Relaxed structures from a DFT study of Ge on Si's site next to N on O's site in SiO2 (P3221)

They can include metastable forms, forms that only their symmetry keeps from distorting, and reference structures, such as a clean host or a free molecule. Many lattices were held, and may come from another functional. Learned potentials proposed many of the starting structures, and made any amorphous part.

A supercell with the defect (1 Ge, 1 N, 95 O and 47 Si atoms, charge -1), relaxed in r2SCAN:
144
Lattice="-12.2981 4.2602 0 -2.4596 -12.7805 0 7.3788 4.2602 10.8321" pbc="T T T"
Si -6.022 -10.501 0.014
Si -8.499 -6.27 0.024
Si -11.02 -2.033 0.003
Si -1.166 -1.99 0.017
Ge -13.468 -6.262 0.096
O -11.753 -5.995 0.498
O -4.57 -10.277 0.644
O -7.012 -6.017 0.604
O -2.153 -6.013 0.614
O -9.56 -1.77 0.643
O -11.993 2.469 0.634
O -7.078 2.527 0.626
O -4.629 -1.764 0.653
O -4.584 -6.767 1.176
O -12.01 -2.534 1.178
O -7.089 -2.501 1.155
O -2.167 -2.469 1.195
O -9.527 1.763 1.159
O -4.61 1.786 1.151
O -9.414 -6.772 1.259
N -2.024 -11.18 1.436
Si -3.565 -10.824 1.838
Si -10.936 -6.521 1.777
Si -6.053 -6.537 1.797
Si -1.184 -6.549 1.796
Si -8.547 -2.263 1.802
Si -3.636 -2.271 1.827
Si -10.989 1.992 1.803
Si -6.072 2.012 1.784
O -11.502 -7.893 2.419
O -6.605 -7.913 2.429
O -1.744 -7.913 2.434
O -4.145 -3.68 2.434
O -9.054 -3.648 2.447
O -11.501 0.593 2.431
O -6.603 0.621 2.413
O -1.856 0.633 2.444
O -3.681 -9.669 3.022
O -10.918 -5.417 2.974
O -6.013 -5.429 2.977
O -1.095 -5.419 2.957
O -3.621 -1.195 3.032
O 1.378 -1.166 2.977
O -8.468 -1.141 2.963
O -6.014 3.11 2.969
Si -2.677 -8.557 3.595
Si -7.531 -8.526 3.604
Si -9.99 -4.27 3.611
Si -5.079 -4.278 3.612
Si -0.155 -4.271 3.589
Si -7.521 0.005 3.593
Si -2.696 -0.01 3.635
Si -10.004 4.285 3.567
O -6.016 -3.122 4.234
O -1.08 -3.106 4.213
O -8.455 1.144 4.246
O -8.463 -7.384 4.258
O -3.56 -7.369 4.255
O -10.912 -3.115 4.258
O -3.649 1.088 4.336
O 1.371 1.115 4.304
O -6.572 -0.616 4.745
O -9.041 3.661 4.722
O -1.709 -9.147 4.758
O -9.042 -4.874 4.775
O -4.158 -4.882 4.795
O 0.767 -4.88 4.771
O -1.708 -0.616 4.772
O -4.132 3.639 4.766
Si -8.531 -6.262 5.418
Si -3.625 -6.27 5.428
Si 1.306 -6.255 5.421
Si -6.071 -2.003 5.402
Si -1.155 -1.996 5.388
Si -8.531 2.291 5.384
Si -3.636 2.261 5.443
Si 1.291 2.268 5.419
O 0.303 -1.752 6.036
O -7.07 2.546 6.024
O -7.072 -6.036 6.063
O -2.168 -6.016 6.074
O -4.614 -1.792 6.056
O -9.546 -1.735 6.082
O -2.165 2.477 6.067
O 2.75 2.533 6.064
O -4.622 -6.801 6.587
O 0.297 -6.768 6.575
O -7.092 -2.492 6.551
O -2.139 -2.533 6.55
O 2.766 -2.466 6.557
O -4.625 1.825 6.644
O 0.303 1.779 6.608
O -7.085 6.032 6.58
Si -6.079 -6.547 7.234
Si -1.156 -6.522 7.227
Si -8.531 -2.252 7.236
Si -3.595 -2.307 7.206
Si 1.305 -2.246 7.204
Si -6.115 2.025 7.22
Si -1.163 1.995 7.241
Si 3.753 2.017 7.221
O -4.08 -3.718 7.817
O -6.669 0.632 7.796
O -1.681 -7.908 7.865
O -9.062 -3.647 7.85
O 0.782 -3.629 7.85
O -1.668 0.612 7.894
O 3.235 0.627 7.859
O -4.176 4.86 7.874
O -5.992 -5.431 8.39
O -1.065 -5.41 8.395
O 3.843 -5.415 8.417
O -3.512 -1.183 8.362
O 1.362 -1.128 8.372
O -6.085 3.126 8.407
O -1.109 3.128 8.398
O 3.823 3.126 8.393
Si 2.309 -8.509 9.03
Si -0.13 -4.258 9.032
Si -5.078 -4.237 8.993
Si -7.535 0.028 9.031
Si -2.612 -0.036 9.043
Si 2.295 0.014 9.024
Si -5.117 4.249 9.043
Si -0.169 4.276 9.03
O -6.012 -3.036 9.473
O 3.788 -3.071 9.614
O 1.38 -7.36 9.67
O -1.078 -3.128 9.686
O -3.556 1.111 9.672
O 1.36 1.171 9.651
O -6.041 5.396 9.694
O -1.093 5.441 9.653
O 0.824 -4.861 10.185
O -4.172 -4.841 10.2
O -1.669 -0.636 10.212
O 3.214 -0.594 10.207
O -6.554 -0.447 10.201
O -4.176 3.607 10.19
O 5.699 3.642 10.188
O 0.763 3.663 10.204
Si 3.76 -1.991 10.814
Si 1.294 2.274 10.831
Si -1.166 6.559 10.824
